Relaxed surfaces of CdIn2Se4 (Fd-3m)

Miller indices refer to the conventional cell with roughly a = 11.3 Å. A slab's termination, or an adsorbate's site, needn't be the most stable one. Unless it was free, the lattice is the bulk crystal's, which may come from another functional.

A (110) slab (6 Cd, 12 In and 24 Se atoms), relaxed in r2SCAN+rVV10 with the first 14 atoms held:
42
Lattice="8.0498 0 0 0 11.3842 0 0 0 24.5866" pbc="T T F"
Se 6.037 0.102 11.215
Se 2.012 11.282 11.215
In 6.037 2.846 11.359
In 2.012 8.538 11.359
Se 6.037 5.59 11.504
Se 2.012 5.794 11.504
Cd 2.012 1.423 13.372
Se 4.169 2.948 13.372
Se 7.905 2.948 13.372
In 0 5.692 13.372
In 4.025 5.692 13.372
Se 0.144 8.436 13.372
Se 3.881 8.436 13.372
Cd 6.037 9.961 13.372
Se 6.037 5.293 6.843
Se 2.012 6.091 6.843
Se 6.037 0.377 7.415
Se 2.012 11.007 7.415
In 6.037 2.994 7.857
In 2.012 8.39 7.857
Cd 2.012 4.692 8.989
Cd 6.037 6.692 8.989
In 0 0 9.227
In 4.025 0 9.227
Se 0.059 2.801 9.529
Se 3.966 2.801 9.529
Se 4.084 8.583 9.529
Se 7.991 8.583 9.529
Se 2.012 5.712 15.321
Se 6.037 5.672 15.321
Se 6.037 0.176 15.362
Se 2.012 11.208 15.362
In 6.037 2.931 15.45
In 2.012 8.454 15.45
Cd 2.012 3.422 16.605
Cd 6.037 7.963 16.605
In 0 0 17.003
In 4.025 0 17.003
Se 4.221 2.507 17.614
Se 7.853 2.507 17.614
Se 0.196 8.877 17.614
Se 3.828 8.877 17.614

A (311) slab (12 Cd, 24 In and 48 Se atoms), relaxed in r2SCAN+rVV10 with the first 30 atoms held:
84
Lattice="13.9427 0 0 4.6476 15.4142 0 0 0 24.6774" pbc="T T F"
In 15.105 5.955 10.622
In 17.428 13.663 10.622
Se 2.407 3.629 11.388
Se 3.486 7.206 11.388
Se 10.624 7.307 11.45
Se 4.731 11.336 11.388
Se 5.809 14.913 11.388
Se 12.947 15.014 11.45
Se 9.378 3.478 11.634
Se 11.702 11.185 11.634
Cd 5.809 0.35 11.91
Cd 8.133 8.057 11.91
In 10.457 1.051 12.339
In 4.648 4.905 12.339
In 11.619 4.905 12.339
In 12.781 8.758 12.339
In 6.971 12.612 12.339
In 13.943 12.612 12.339
Cd 1.162 1.752 12.768
Cd 3.486 9.459 12.768
Se 13.859 6.331 13.043
Se 16.183 14.038 13.043
Se 12.614 2.503 13.228
Se 14.938 10.21 13.228
Se 5.809 2.603 13.289
Se 6.888 6.18 13.289
Se 8.133 10.31 13.289
Se 9.212 13.887 13.289
In 8.133 3.854 14.055
In 10.457 11.561 14.055
Se 8.26 1.821 7.513
Se 11.767 13.113 7.528
Se 1.669 1.619 7.819
Se 9.673 5.582 7.761
Se 10.787 9.249 7.764
Se 3.934 9.313 7.751
Se 2.395 5.473 8.12
Se 4.844 13.371 8.094
In 8.733 7.868 8.197
In 12.157 15.228 8.792
In 4.4 6.94 8.938
In 5.656 11.041 8.94
In 3.516 3.119 9.043
In 11.67 6.975 8.996
In 7.022 14.725 9.039
Cd 8.323 3.661 9.233
Cd 15.829 10.081 9.176
Cd 10.66 11.598 9.212
Cd 13.502 2.078 9.257
Se 4.758 0.656 9.479
Se 6.771 8.465 9.639
Se 5.717 4.65 9.699
Se 8.021 12.218 9.728
Se 12.85 4.659 9.828
Se 13.948 8.278 9.816
Se 11.563 0.566 9.866
Se 15.141 12.415 9.853
Se 9.351 1.536 14.811
Se 10.42 5.101 14.824
Se 12.712 12.857 14.85
Se 3.598 5.298 14.949
Se 11.614 9.238 14.861
Se 4.848 9.051 15.038
Se 5.902 12.866 14.978
Se 2.213 1.446 15.198
Cd 7.412 0.024 15.421
Cd 17.239 13.855 15.444
Cd 14.901 5.918 15.466
Cd 9.733 7.435 15.502
In 4.597 2.791 15.639
In 8.103 14.397 15.634
In 5.962 6.475 15.737
In 13.892 10.541 15.682
In 7.219 10.576 15.739
In 13.404 2.288 15.885
In 16.829 9.648 16.48
Se 6.775 4.146 16.583
Se 9.223 12.043 16.557
Se 5.303 0.483 16.859
Se 7.685 8.203 16.927
Se 14.774 8.267 16.914
Se 15.889 11.934 16.916
Se 13.795 4.403 17.15
Se 12.654 0.281 17.164

A (310) slab (12 Cd, 24 In and 48 Se atoms), relaxed in r2SCAN+rVV10 with the first 32 atoms held:
84
Lattice="11.3842 0 0 0 17.9999 0 0 0 24.4736" pbc="T T F"
Se 2.948 3.471 10.084
Se 2.744 12.471 10.084
Se 5.794 6.235 10.79
Se 11.282 15.235 10.79
Cd 9.961 1.8 10.919
In 8.538 6.3 10.919
Cd 7.115 10.8 10.919
In 8.538 15.3 10.919
Se 11.282 6.365 11.048
Se 5.794 15.365 11.048
In 5.692 0 11.819
Se 2.948 0.129 11.755
In 0 9 11.819
Se 2.744 9.129 11.755
Se 8.64 8.871 11.884
Se 8.436 17.871 11.884
Se 5.59 2.635 12.59
Se 0.102 11.635 12.59
In 2.846 2.7 12.719
Cd 4.269 7.2 12.719
In 2.846 11.7 12.719
Cd 1.423 16.2 12.719
Se 0.102 2.765 12.848
Se 5.59 11.765 12.848
In 0 5.4 13.619
Se 8.64 5.529 13.555
In 5.692 14.4 13.619
Se 8.436 14.529 13.555
Se 2.744 5.271 13.684
Se 2.948 14.271 13.684
Se 11.282 8.035 14.39
Se 5.794 17.035 14.39
Se 11.119 5.291 6.954
Se 5.957 14.291 6.954
Se 6.014 4.79 7.3
Se 11.063 13.79 7.3
In 8.613 5.054 7.681
In 8.463 14.054 7.681
Se 2.923 7.373 7.85
Se 2.769 16.373 7.85
Cd 10.993 7.71 7.948
Cd 6.084 16.71 7.948
In 5.532 7.269 8.402
Se 8.364 7.546 8.427
In 0.16 16.269 8.402
Se 8.713 16.546 8.427
Se 0.147 0.932 8.732
Se 5.545 9.932 8.732
Se 5.39 0.953 9.039
Se 0.303 9.953 9.039
Cd 1.533 5.441 9.095
Cd 4.159 14.441 9.095
In 2.713 0.714 9.219
In 2.98 9.714 9.219
In 5.662 3.669 9.927
In 0.03 12.669 9.927
Se 8.422 3.705 9.95
Se 8.655 12.705 9.95
Cd 7.243 3.479 14.606
Se 5.76 8.215 14.572
Cd 9.833 12.479 14.606
Se 11.317 17.215 14.572
In 8.497 8.08 14.848
In 8.579 17.08 14.848
In 11.261 1.99 15.345
In 5.815 10.99 15.345
Se 2.591 1.797 15.395
Se 3.101 10.796 15.395
Se 8.712 1.63 15.792
Cd 2.129 8.392 15.761
Se 8.365 10.63 15.792
Cd 3.563 17.392 15.761
In 2.865 4.555 16.227
In 2.827 13.555 16.227
Se 0.201 4.488 16.288
Se 5.491 13.488 16.288
Se 5.446 4.04 16.546
Se 0.246 13.04 16.546
In 5.794 6.612 16.707
In 11.282 15.612 16.707
Se 8.222 7.051 17.245
Se 8.854 16.051 17.245
Se 3.257 6.896 17.536
Se 2.435 15.896 17.536

A (100) slab (8 Cd, 16 In and 32 Se atoms), relaxed in r2SCAN+rVV10 with the first 26 atoms held:
56
Lattice="8.0498 0 0 0 16.0996 0 0 0 25.7642" pbc="T T F"
Se 4.025 0.144 11.357
Se 4.025 3.881 11.357
Se 4.025 8.194 11.357
Se 4.025 11.93 11.357
In 2.012 2.012 11.459
In 6.037 2.012 11.459
In 2.012 10.062 11.459
In 6.037 10.062 11.459
Se 0 0.144 11.561
Se 0 3.881 11.561
Se 0 8.194 11.561
Se 0 11.93 11.561
Cd 4.025 6.037 12.882
Cd 4.025 14.087 12.882
Se 1.868 2.012 14.203
Se 6.182 2.012 14.203
Se 1.868 10.062 14.203
Se 6.182 10.062 14.203
In 0 0 14.305
In 0 4.025 14.305
In 0 8.05 14.305
In 0 12.075 14.305
Se 1.868 6.037 14.407
Se 6.182 6.037 14.407
Se 1.868 14.087 14.407
Se 6.182 14.087 14.407
Se 2.142 6.145 8.206
Se 5.908 6.145 8.206
Se 2.142 13.98 8.206
Se 5.908 13.98 8.206
Cd 0 2.012 8.326
Se 2.418 2.012 8.617
Se 5.631 2.012 8.617
In 4.025 8.159 8.73
Se 2.113 10.062 8.657
Se 5.937 10.062 8.657
In 4.025 11.966 8.73
In 4.025 4.485 8.826
In 4.025 15.639 8.826
Cd 0 6.13 9.852
Cd 0 13.994 9.852
Cd 4.025 10.062 15.829
Cd 4.025 2.012 15.975
In 2.184 6.241 16.998
In 5.866 6.241 16.998
In 2.184 13.883 16.998
In 5.866 13.883 16.998
Se 0 7.873 17.107
Se 0 12.252 17.107
Se 0 4.414 17.19
Se 0 15.71 17.19
Cd 0 2.012 17.502
Se 4.025 4.298 17.483
Se 4.025 15.827 17.483
Se 4.025 8.035 17.603
Se 4.025 12.09 17.603

A (210) slab (10 Cd, 20 In and 40 Se atoms), relaxed in r2SCAN+rVV10 with the first 22 atoms held:
70
Lattice="11.3842 0 0 -5.6921 12.7279 0 0 0 27.2905" pbc="T T F"
Cd 7.115 3.182 11.69
Se -0.102 7.591 12.19
In 0 1.273 12.327
Se 2.744 1.41 12.281
In -2.846 7.637 12.327
Se 8.64 1.136 12.372
Se 5.794 7.682 12.464
Cd -1.423 12.091 12.963
Se 0.102 3.773 13.463
In 2.846 3.818 13.6
Se -2.948 10.045 13.645
In 5.692 10.182 13.6
Se 2.948 10.319 13.554
Se 5.59 3.864 13.737
Cd 1.423 8.273 14.236
Se 5.59 12.682 14.735
Se 8.436 6.501 14.827
In 8.538 0 14.872
Se 2.948 6.227 14.918
In 5.692 6.364 14.872
Se 5.794 0.046 15.009
Cd -1.423 4.455 15.509
In 5.573 4.301 6.837
Se 8.455 4.183 6.886
Se 5.963 6.801 8.151
Se 3.215 0.436 8.259
Cd 9.208 2.33 8.442
Se 2.525 12.663 8.429
Se -0.205 6.373 8.521
In 8.451 6.147 8.627
In 5.755 0.433 9.078
Se 2.705 9.141 9.506
Se 5.583 2.962 9.575
In 0.142 8.659 9.827
Se -2.571 8.876 9.757
Cd -3.5 11.287 9.776
In 2.918 2.55 9.912
Se 0.105 2.57 9.858
Cd 4.377 7.139 10.208
In 0.034 5.1 10.923
In 2.833 11.421 10.935
Se 2.759 5.014 11.013
Se 0.074 11.354 10.953
Se 8.669 5.201 11.11
Se 5.644 11.526 11.148
Se 5.761 8.851 16.029
Se 8.396 2.433 16.115
In -2.872 8.849 16.099
In 5.534 2.495 16.233
Se 2.775 2.739 16.229
Se -0.125 9.084 16.175
Cd 1.165 0.688 16.997
Se -2.751 11.399 17.1
Se 5.505 5.018 17.316
In 2.591 5.303 17.332
In -0.033 11.54 17.54
Se 2.714 11.601 17.466
Se -0.003 5.13 17.758
Cd 4.187 9.443 18.103
In 0.02 7.738 18.426
Se 5.658 1.237 18.63
In 8.345 1.342 18.567
Se -2.823 7.56 18.582
Cd 7.713 4.928 18.734
Se 2.668 7.43 18.976
In -2.989 10.107 19.348
Se 0.022 0.403 19.36
Se -0.409 10.068 19.88
Se 5.893 10.818 19.924
Se 8.979 3.231 20.121

A (110) slab (12 Cd, 24 In and 48 Se atoms), relaxed in r2SCAN+rVV10 with the first 44 atoms held:
84
Lattice="8.0498 0 0 0 22.7683 0 0 0 26.4547" pbc="T T F"
In 0 0 11.215
In 4.025 0 11.215
Se 4.169 2.744 11.215
Se 7.905 2.744 11.215
Cd 2.012 4.269 11.215
Cd 6.037 7.115 11.215
Se 0.144 8.64 11.215
Se 3.881 8.64 11.215
In 0 11.384 11.215
In 4.025 11.384 11.215
Se 4.169 14.128 11.215
Se 7.905 14.128 11.215
Cd 2.012 15.653 11.215
Cd 6.037 18.499 11.215
Se 0.144 20.024 11.215
Se 3.881 20.024 11.215
Se 6.037 0.102 13.083
Se 2.012 11.282 13.083
Se 6.037 11.486 13.083
Se 2.012 22.666 13.083
In 6.037 2.846 13.227
In 2.012 8.538 13.227
In 6.037 14.23 13.227
In 2.012 19.922 13.227
Se 6.037 5.59 13.372
Se 2.012 5.794 13.372
Se 6.037 16.974 13.372
Se 2.012 17.178 13.372
Cd 2.012 1.423 15.24
Se 4.169 2.948 15.24
Se 7.905 2.948 15.24
In 0 5.692 15.24
In 4.025 5.692 15.24
Se 0.144 8.436 15.24
Se 3.881 8.436 15.24
Cd 6.037 9.961 15.24
Cd 2.012 12.807 15.24
Se 4.169 14.332 15.24
Se 7.905 14.332 15.24
In 0 17.076 15.24
In 4.025 17.076 15.24
Se 0.144 19.82 15.24
Se 3.881 19.82 15.24
Cd 6.037 21.345 15.24
Se 4.155 3.191 7.058
Se 7.919 3.191 7.058
Se 0.13 8.187 7.06
Se 3.895 8.187 7.06
In 4.027 5.693 7.733
In 8.048 5.693 7.733
Cd 2.012 2.177 8.185
Cd 6.037 9.215 8.184
Se 2.012 16.707 8.799
Se 6.037 17.447 8.805
In 6.037 2.595 9.052
In 2.012 8.792 9.068
Se 2.012 5.983 9.346
Se 2.012 11.409 9.32
Se 6.037 11.51 9.335
Se 2.012 22.649 9.346
Se 6.037 22.743 9.331
Se 6.037 5.388 9.351
In 6.037 15.219 9.789
In 2.012 18.925 9.791
In 6.037 1.857 16.666
In 2.012 20.919 16.664
Se 6.037 5.566 17.119
Se 2.012 5.667 17.135
Se 2.012 11.093 17.109
Se 6.037 11.688 17.103
Se 6.037 17.102 17.123
Se 2.012 17.196 17.109
In 2.012 8.284 17.387
In 6.037 14.481 17.403
Se 2.012 0.369 17.656
Se 6.037 22.398 17.65
Cd 6.037 7.861 18.271
Cd 2.012 14.9 18.27
In 4.027 11.384 18.722
In 8.048 11.384 18.722
Se 0.13 8.889 19.394
Se 3.895 8.889 19.394
Se 4.155 13.885 19.396
Se 7.919 13.885 19.396
